Relaxed structures: amorphous Hf66Al18Y16 oxide

A learned potential made each cell by melting and quenching, and DFT then relaxed it at 0 K.

A cell of the glass, with its volume free (Al6Hf23O64Y6), relaxed in r2SCAN+rVV10:
99
Lattice="10.5961 0 0 0 10.5961 0 0 0 10.5961" pbc="T T T"
O 5.018 0.291 0.045
O 1.203 0.68 0.022
Hf 4.011 6.598 0.104
Y 8.257 4.642 0.225
O 6.443 2.971 0.294
O 6.64 8.993 0.488
O 1.241 3.119 0.705
Al 5.072 1.91 0.857
O 2.18 7.796 0.861
O 4.421 4.846 1.011
O 10.352 5.704 0.978
Hf 8.156 7.847 1.431
O 9.032 9.884 1.568
O 3.177 10.294 1.584
Y 8.373 1.399 1.709
O 4.534 7.551 1.835
Hf 5.273 9.586 1.889
Hf 1.932 1.405 1.965
O 3.884 2.402 2.09
O 8.947 3.561 2.094
O 7.597 5.932 2.082
O 6.044 0.906 2.27
Hf 0.287 4.466 2.348
O 0.031 1.164 2.49
O 2.039 5.687 2.546
Hf 3.757 4.35 2.841
Hf 2.725 7.595 2.88
O 6.768 8.509 2.947
O 9.657 7.719 2.964
O 1.775 3.312 3.11
O 5.827 3.992 3.256
Hf 7.76 4.551 3.461
Y 10.157 9.858 3.593
O 1.654 9.044 3.702
O 4.263 8.987 3.803
O 2.365 1.028 3.975
O 8.055 1.581 3.989
O 9.846 4.989 4.015
Y 5.775 2 4.218
O 3.923 6.232 4.154
Hf 5.755 7.406 4.299
O 7.502 6.222 4.715
O 3.71 3.461 4.824
Hf 9.612 6.938 4.816
Hf 1.719 2.677 5.013
Hf 3.01 10.047 5.057
O 8.974 8.861 5.289
O 7.407 3.542 5.413
O 10.493 1.682 5.468
O 0.82 7.167 5.534
Al 8.724 2.159 5.589
O 4.635 0.774 5.703
O 6.117 8.61 5.74
O 1.518 4.398 6.113
Hf 3.55 5.098 6.173
O 5.424 5.897 6.18
O 1.087 9.877 6.217
O 3.408 8.824 6.563
O 8.029 0.908 6.734
O 2.231 1.625 6.66
Hf 7.257 5.21 6.657
O 9.198 5.883 6.692
Hf 7.688 9.456 6.748
Al 0.643 0.818 6.904
O 9.28 3.203 7.142
Hf 1.59 8.062 7.147
O 2.985 6.536 7.376
Hf 4.173 1.577 7.493
O 7.221 7.132 7.538
O 4.176 3.716 7.557
Hf 0.066 4.635 7.583
Y 5.023 7.743 7.702
O 9.101 8.981 8.116
O 0.467 6.698 8.241
O 6.196 9.627 8.156
O 10.394 1.052 8.417
O 5.988 1.976 8.351
Hf 8.053 2.088 8.515
O 7.245 4.183 8.497
O 3.284 0.281 8.583
Hf 8.835 7.031 8.694
O 1.224 3.357 8.784
O 9.64 5.167 9.244
O 5.108 5.876 9.178
O 1.33 8.841 9.178
Hf 5.362 3.904 9.319
O 4.153 8.374 9.694
O 7.885 0.484 9.82
Al 0.378 2.157 9.823
Al 6.383 10.158 9.777
Y 9.936 10.003 9.944
O 3.821 2.733 10.036
O 2.368 5.512 10.045
Al 2.378 3.768 10.081
O 9.274 2.552 10.201
Hf 2.848 9.851 10.158
O 7.659 6.689 10.275
Hf 0.818 6.846 10.292
O 9.719 7.945 10.491

A cell of the glass, with its volume free (Al7Hf23O64Y5), relaxed in r2SCAN+rVV10:
99
Lattice="10.595 0 0 0 10.595 0 0 0 10.595" pbc="T T T"
O 3.339 2.476 0.064
O 1.428 4.717 0.057
Al 7.176 0.047 0.285
Hf 6.182 4.956 0.479
O 6.174 7.1 0.502
O 10.52 0.96 0.553
O 5.486 0.146 0.802
O 9.858 6.634 0.877
O 2.83 9.04 0.86
Y 2.017 0.602 1.135
O 9.537 4.055 1.083
Hf 5.139 2.075 1.328
Al 10.145 2.467 1.31
Hf 1.302 7.567 1.44
O 8.208 9.769 1.431
Hf 2.722 4.088 1.554
O 4.798 4.152 1.726
O 1.177 2.75 1.904
O 2.857 6.187 1.921
Y 4.747 8.779 1.955
O 6.924 2.255 2.08
O 7.434 5.123 2.072
O 0.372 9.281 2.067
Al 9.44 5.494 2.3
Al 9.561 10.377 2.39
O 3.593 1.711 2.486
O 9.552 1.624 2.77
O 0.491 6.216 2.987
O 2.447 8.237 3.302
O 1.519 0.7 3.549
Hf 8.05 2.959 3.506
O 4.852 10.196 3.539
O 2.393 4.16 3.579
O 9.77 4.155 3.651
O 8.641 6.489 3.707
O 5.927 7.907 3.689
Hf 6.71 6.053 3.84
Hf 0.838 2.654 4.035
Hf 2.337 6.307 3.956
O 9.636 9.979 4.12
Hf 3.65 1.031 4.444
Hf 1.032 9.395 4.421
O 6.766 4.084 4.521
O 4.508 2.892 4.767
O 4.127 5.813 4.863
Al 5.826 9.493 4.885
O 7.652 1.669 4.955
Hf 10.083 5.924 5.07
O 0.992 7.379 5.274
O 2.611 10.138 5.478
O 10.201 2.161 5.553
O 2.219 2.259 5.624
O 1.204 4.678 5.6
O 5.233 0.671 5.754
O 6.685 6.267 5.827
Hf 8.935 0.311 5.864
Hf 3.229 4.063 5.872
O 7.305 9.728 5.906
Hf 6.101 2.596 5.995
O 4.873 8.703 6.198
O 9.121 7.102 6.367
O 0.129 9.862 6.42
O 9.402 4.621 6.467
Hf 4.885 6.825 6.543
Hf 0.329 3.388 7.171
O 4.739 3.737 7.164
O 3.215 6.016 7.247
Hf 1.983 0.046 7.338
O 7.259 3.82 7.259
Hf 7.905 5.77 7.392
O 8.648 1.074 7.746
Y 0.104 7.84 7.703
O 2.118 8.727 7.838
Y 5.703 10.09 7.81
O 0.705 1.502 7.919
O 6.064 1.692 8.037
O 2.419 3.608 8.045
O 3.724 0.752 8.113
O 0.574 5.464 8.236
O 6.146 6.764 8.201
Hf 4.184 2.55 8.752
Hf 7.638 2.732 8.908
O 9.756 3.275 8.939
O 9.037 6.651 8.909
Hf 2.432 5.523 9.028
Hf 10.046 0.571 9.225
O 4.317 8.587 9.247
O 9.811 9.222 9.228
O 6.995 9.508 9.539
Al 5.204 7.177 9.613
Al 2.58 8.881 9.595
O 1.653 10.445 9.588
O 7.748 4.713 9.754
Hf 9.968 5.092 9.927
O 4.355 5.601 9.93
O 1.677 7.318 9.972
O 5.823 3.056 10.112
O 8.206 1.34 10.294
Y 8.37 8.068 10.448

A cell of the glass, with its volume free (Al6Hf23O64Y6), relaxed in r2SCAN+rVV10:
99
Lattice="10.5743 0 0 0 10.5743 0 0 0 10.5743" pbc="T T T"
Hf 9.266 7.404 0.022
Y 1.838 0.871 0.209
Hf 7.953 4.345 0.271
O 4.336 5.595 0.612
O 7.376 6.304 0.731
Hf 5.303 1.914 0.882
O 9.367 3.044 0.965
O 7.213 0.944 1.221
O 4.816 10.478 1.218
O 6.365 3.648 1.35
Hf 2.989 3.876 1.36
Hf 6.709 9.517 1.448
O 5.478 7.888 1.646
O 1.421 2.561 1.779
O 10.118 7.887 1.757
O 2.681 7.353 1.884
O 1.836 10.049 1.96
O 3.972 2.297 2.336
Hf 3.727 9.041 2.252
Al 10.275 2.705 2.515
O 9.973 0.912 2.639
O 1.114 5.314 2.608
Y 5.987 5.694 2.581
O 8.341 9.503 2.691
O 8.509 5.446 2.884
Hf 0.017 9.609 2.86
O 3.868 4.839 3.008
Hf 10.181 6.484 3.216
Hf 7.771 1.083 3.298
O 8.688 2.828 3.538
O 6.108 10.03 3.483
Hf 2.589 6.166 3.656
Y 2.243 1.615 3.776
O 1.176 7.825 3.945
O 3.42 10.235 3.97
O 0.575 3.055 4.148
O 3.786 7.789 4.149
O 6.425 4.383 4.271
O 6.404 7.174 4.269
O 6.192 1.848 4.376
Hf 8.331 4.469 4.648
O 9.302 7.883 4.56
Hf 7.483 8.827 4.696
O 0.819 10.353 4.651
O 8.266 0.176 5.015
O 10.164 5.555 5.044
Hf 4.99 0.303 5.126
O 3.716 2.238 5.276
Al 5.028 7.391 5.439
Hf 2.218 8.925 5.4
O 2.148 5.405 5.507
Hf 5.391 3.369 5.625
Y 10.009 1.062 5.948
O 4.836 5.611 5.892
O 5.631 9.094 5.859
Hf 0.711 4.016 6.023
O 9.312 3.251 6.194
O 1.311 2.093 6.407
O 8.027 5.686 6.394
Hf 9.507 7.091 6.532
O 3.285 10.283 6.555
O 3.486 7.689 6.653
O 7.992 8.464 6.65
O 5.462 1.432 6.82
O 0.728 8.325 6.797
O 6.878 3.554 7.068
Hf 3.326 5.549 7.208
Al 8.495 4.292 7.452
Y 3.07 1.743 7.595
O 4.35 3.754 7.62
O 10.139 5.227 7.663
O 1.827 4.234 7.842
O 9.991 0.274 7.898
Al 6.092 0.951 8.366
Al 7.533 8.843 8.381
Hf 3.961 9.005 8.355
Al 5.87 3.775 8.502
O 5.867 8.12 8.542
O 7.511 0.032 8.606
O 9.175 7.951 8.611
Hf 0.378 9.304 8.664
O 4.656 0.181 8.915
O 3.709 6.526 8.891
O 2.171 10.132 8.91
O 8.76 3.497 9.046
Hf 0.349 4.181 9.349
O 6.487 5.159 9.322
O 0.638 2.222 9.519
O 6.193 2.342 9.488
Y 9.104 1.258 9.823
O 0.791 7.599 9.888
Hf 5.596 6.864 10.213
O 3.559 2.511 10.425
O 3.789 8.427 10.362
O 7.549 8.65 10.405
O 1.804 4.872 10.55
O 9.673 5.494 10.464
O 10.371 10.172 10.471
Hf 2.5 6.81 10.564

A cell of the glass, with its volume free (Al6Hf24O66Y6), relaxed in r2SCAN+rVV10:
102
Lattice="10.7794 0 0 0 10.7794 0 0 0 10.7794" pbc="T T T"
O 4.184 4.717 0.089
O 9.516 6.487 0.075
Y 6.588 9.531 0.14
Hf 3.242 0.686 0.41
Al 4.937 3.122 0.359
O 6.644 7.172 0.586
O 1.329 3.575 0.669
O 3.993 7.444 0.764
O 7.792 0.57 1.048
Y 9.806 10.182 1.1
Hf 7.835 2.564 1.282
Y 0.332 5.495 1.273
O 1.589 7.319 1.622
O 3.835 2.416 1.697
Hf 8.2 6.667 1.66
O 6.077 3.455 1.848
O 10.271 1.627 1.907
O 8.367 8.729 1.91
O 8.631 4.592 1.965
O 2.364 0.354 2.185
Y 1.64 2.414 2.547
Hf 3.468 7.167 2.678
O 9.974 6.469 2.995
O 0.256 9.519 3.004
Hf 4.713 3.515 3.318
O 4.614 5.511 3.348
O 8.189 2.463 3.36
O 0.273 3.947 3.425
O 7.255 6.772 3.364
Al 1.784 10.345 3.608
Al 9.79 1.524 3.746
O 2.694 8.76 3.688
O 1.953 6.207 3.762
Hf 0.516 7.746 3.78
O 5.083 8.032 3.76
Hf 9.07 4.365 3.95
Y 7.648 8.959 3.955
O 2.845 3.41 4.12
O 8.95 0.051 4.285
O 0.683 0.915 4.388
O 6.024 10.462 4.378
Hf 5.924 6.396 4.817
O 2.985 0.103 4.912
O 5.637 2.912 4.936
Hf 1.507 4.704 5.022
O 9.523 8.099 5.111
Hf 4.4 9.46 5.08
O 7.707 5.212 5.235
Y 7.194 1.346 5.335
O 9.433 2.589 5.315
O 10.337 5.14 5.598
O 1.026 8.72 5.695
O 7.072 7.756 5.829
Hf 10.157 10.025 5.866
O 5.044 5.179 6.17
Hf 2.161 1.296 6.319
O 1.288 3.134 6.266
O 2.188 6.171 6.436
O 4.615 7.705 6.433
Hf 8.801 6.499 6.485
O 8.185 10.326 6.585
Al 4.887 3.468 6.661
O 3.951 1.994 6.751
O 5.124 10.278 6.846
Al 1.244 7.55 7.033
O 0.367 0.66 7.118
Hf 10.175 3.315 7.086
Al 3.825 6.09 7.199
Hf 6.333 8.742 7.535
O 6.173 2.563 7.613
O 10.51 6.87 7.617
O 8.824 4.695 7.703
O 3.577 4.289 7.781
O 8.819 2.064 8.009
O 10.144 9.444 7.953
O 2.807 0.309 8.052
O 8.032 7.533 8.083
Hf 4.835 0.942 8.399
O 1.872 8.419 8.382
Hf 8.682 0.055 8.534
O 6.702 10.59 8.721
O 0.69 3.405 8.788
Hf 7.5 3.569 8.885
O 3.563 6.459 8.97
Hf 1.148 10.295 9.006
O 6.404 5.186 9.068
O 5.565 8.21 9.227
Hf 9.687 7.743 9.306
Hf 2.629 4.353 9.517
O 3.828 2.375 9.822
O 10.108 0.567 9.888
O 8.54 9.307 10.016
O 1.381 5.871 10.111
Hf 5.286 6.39 10.151
O 1.549 1.142 10.311
O 4.984 0.177 10.434
Hf 0.007 2.443 10.382
O 6.479 2.627 10.377
Hf 2.275 7.727 10.373
O 0.316 8.803 10.405
O 2.671 9.693 10.448
O 8.945 3.278 10.456

A cell of the glass, with its volume free (Al7Hf23O64Y5), relaxed in r2SCAN+rVV10:
99
Lattice="10.6736 0 0 0 10.6736 0 0 0 10.6736" pbc="T T T"
Hf 5.261 2.405 0.034
O 1.519 1.803 0.322
Hf 7.61 4.878 0.447
O 3.692 3.602 0.462
O 0.829 4.509 0.539
O 8.786 6.568 0.6
O 0.847 7.982 0.568
O 5.852 5.736 0.785
Al 7.954 8.082 0.903
Hf 5.356 10.119 1.202
O 6.688 3.089 1.277
O 4.296 1.138 1.39
O 3.214 9.422 1.454
Y 3.833 5.397 1.744
O 9.678 2.275 1.755
O 9.029 9.148 1.752
Hf 2.295 1.015 2.008
O 6.486 8.44 1.96
O 7.03 0.424 2.222
O 8.764 4.549 2.216
Hf 0.133 4.07 2.393
Hf 0.199 8.582 2.416
O 0.918 10.414 2.406
Hf 7.947 2.286 2.689
O 1.317 2.566 2.986
O 4.346 7.125 3.002
Al 3.398 8.586 3.036
O 1.926 5.04 3.163
O 10.268 6.739 3.286
O 4.175 3.832 3.529
O 6.501 5.617 3.539
Al 6.06 7.358 3.46
Hf 8.016 9.73 3.464
O 4.602 9.768 3.524
O 1.839 8.021 3.569
O 3.135 1.249 3.927
O 7.796 7.735 3.944
Hf 8.584 5.665 4.051
O 9.912 9.419 4.232
O 8.692 1.035 4.291
O 7.83 3.522 4.307
O 5.936 1.975 4.499
Hf 2.536 3.179 4.49
O 10.389 4.576 4.501
Hf 5.834 4.072 4.621
Hf 1.202 6.296 4.6
Hf 4.653 0.478 4.997
O 6.682 10.203 5.11
O 5.62 7.707 5.259
Hf 10.229 0.227 5.502
O 0.885 1.749 5.808
O 2.772 6.982 5.822
Hf 7.465 1.651 6
O 1.873 4.639 5.96
O 4.615 4.952 6.036
O 8.161 5.62 6.024
Al 4.488 6.728 6.056
O 3.431 2.283 6.223
Al 6.674 8.778 6.152
O 0.119 7.11 6.25
O 6.536 3.524 6.55
O 3.731 10.387 6.648
O 8.729 0.132 6.799
O 8.168 8.191 6.752
O 0.828 9.961 6.846
Y 0.095 3.705 6.901
Al 9.155 6.785 6.973
O 8.862 2.717 7.089
O 5.813 1.186 7.153
Hf 2.147 0.86 7.403
Hf 4.789 3.111 7.533
Al 0.636 8.335 7.467
Hf 2.605 5.838 7.624
O 4.401 6.888 7.805
O 6.21 9.3 7.784
Hf 7.82 4.278 8.038
O 9.562 5.409 8.024
O 1.011 2.239 8.48
O 3.564 4.333 8.549
O 9.864 8.076 8.501
Hf 8.292 9.438 8.531
O 1.718 7.493 8.571
Hf 4.761 10.488 8.559
O 1.173 4.854 8.681
O 3.804 1.77 8.871
O 2.62 10.136 8.951
O 6.135 3.333 9.12
O 7.193 5.778 9.174
O 9.201 0.089 9.595
Y 5.514 7.045 9.665
Hf 2.133 3.429 9.868
O 8.738 3.668 9.863
Y 10.605 6.284 9.919
O 7.319 8.547 10.051
O 4.655 9.078 10.123
O 5.93 0.551 10.167
Y 10.018 1.84 10.264
Hf 2.591 8.523 10.303
O 3.387 6.732 10.624

A cell of the glass, with its volume free (Al6Hf23O64Y6), relaxed in r2SCAN+rVV10:
99
Lattice="10.6595 0 0 0 10.6595 0 0 0 10.6595" pbc="T T T"
O 3.108 5.561 0.104
Hf 6.194 3.676 0.431
Y 1.709 1.955 0.481
O 3.627 8.222 0.521
O 5.169 10.426 0.565
Hf 9.477 4.597 0.721
O 10.432 0.538 0.79
O 7.871 10.11 0.789
O 6.369 7.617 0.924
O 10.456 2.979 1.188
Y 10.306 8.986 1.264
O 5.082 5.297 1.593
Al 3.283 4.967 1.722
Hf 3.523 9.92 1.659
Hf 6.49 0.706 1.829
O 7.641 4.628 1.753
O 10.386 5.984 1.796
O 8.285 1.825 1.88
O 2.831 3.319 1.855
O 5.796 2.714 2.3
O 2.249 0.807 2.404
Al 9.92 1.462 2.36
O 1.713 8.987 2.69
Y 6.659 6.825 2.828
O 2.643 6.053 2.875
O 8.985 8.007 2.866
O 4.755 0.283 3.02
O 9.946 10.392 3.06
O 4.606 8.418 3.246
O 7.122 10.401 3.524
Y 3.667 2.323 3.594
Hf 6.965 3.746 3.666
Hf 10.053 6.394 3.667
O 0.061 1.966 3.876
Hf 2.84 7.644 3.902
Hf 1.204 0.071 4.033
O 8.255 5.583 4.011
Al 5.623 9.61 4.151
Hf 8.674 9.4 4.412
O 0.123 4.667 4.537
O 5.931 5.401 4.458
O 8.049 2.412 4.664
O 6.869 8.176 4.653
O 0.981 7.087 4.774
O 5.523 2.86 4.912
O 3.093 4.104 4.969
O 2.55 1.165 5.074
O 2.343 9.313 5.241
Hf 9.858 3.092 5.416
O 9.284 7.604 5.512
O 10.428 9.962 5.461
O 5.172 10.475 5.614
O 3.299 6.643 5.651
Hf 1.624 5.234 5.831
Hf 7.646 6.483 5.904
Hf 6.516 1.479 6.032
Hf 4.605 5.089 5.953
O 7.918 10.58 6.082
O 8.244 4.492 6.271
Hf 0.717 8.435 6.388
Hf 3.3 0.067 6.627
O 10.493 1.603 6.567
O 5.779 6.785 6.786
O 0.526 3.898 6.953
O 5.528 4.011 7.446
O 0.772 6.639 7.405
Hf 9.351 0.191 7.471
O 4.933 1.422 7.495
O 7.621 2.243 7.533
O 3.057 4.74 7.458
O 2.418 1.579 7.691
O 1.815 9.575 7.677
O 9.9 8.93 7.82
O 8.197 6.296 7.934
Al 5.166 7.95 7.946
Al 0.821 2.409 7.953
Hf 7.42 4.241 8.145
O 4.309 9.522 8.057
Hf 3.793 3.002 8.316
O 3.821 7.147 8.817
Hf 9.784 7.159 8.847
O 8.074 0.052 9.01
O 10.266 1.551 8.991
Y 1.781 5.514 9.146
Y 5.844 0.215 9.196
O 6.335 8.493 9.164
O 1.809 3.271 9.317
Hf 2.614 8.858 9.448
O 6.16 5.22 9.728
O 10.275 5.362 9.706
O 0.955 7.856 9.9
O 8.194 3.548 9.985
O 4.519 2.896 10.102
Hf 8.79 1.36 10.422
O 8.944 7.883 10.476
O 6.709 1.713 10.604
Hf 4.856 6.638 10.587
Al 7.375 8.634 10.592
O 2.526 10.53 10.562
